Relaxed crystal structures

Lu2Ni15Zn2 (R-3m), relaxed in r2SCAN:
{"group": "R-3m", "cell": {"a": 8.193, "c": 12.011}, "sites": [["Lu", "6c", 0, 0, 0.3469], ["Zn", "6c", 0, 0, 0.1002], ["Ni", "9d", 0.5, 0, 0.5], ["Ni", "18f", 0.3007, 0, 0], ["Ni", "18h", 0.4995, 0.5005, 0.1548]]}

Ni3TeO6 (Pc), relaxed in r2SCAN:
{"group": "Pn", "cell": {"a": 5.143, "b": 5.279, "c": 7.382, "beta": 90.05}, "sites": [["Te", "2a", 0.75, 0.7824, 0.105], ["Ni", "2a", 0.7497, 0.2177, 0.8927], ["Ni", "2a", 0.7504, 0.7283, 0.6126], ["Ni", "2a", 0.249, 0.7089, 0.8947], ["O", "2a", 0.612, 0.8435, 0.858], ["O", "2a", 0.6123, 0.1234, 0.1563], ["O", "2a", 0.8806, 0.6678, 0.3381], ["O", "2a", 0.4114, 0.6344, 0.1516], ["O", "2a", 0.0451, 0.9849, 0.0139], ["O", "2a", 0.9415, 0.5015, 0.0042]]}

Ni3TeO6 (R-3), relaxed in r2SCAN:
{"group": "R-3", "cell": {"a": 5.095, "c": 27.559}, "sites": [["Te", "6c", 0, 0, 0.0776], ["Ni", "6c", 0, 0, 0.1791], ["Ni", "6c", 0, 0, 0.3261], ["Ni", "6c", 0, 0, 0.4242], ["O", "18f", 0.7017, -0.0056, 0.1232], ["O", "18f", 0.6574, 0.6795, 0.0425]]}
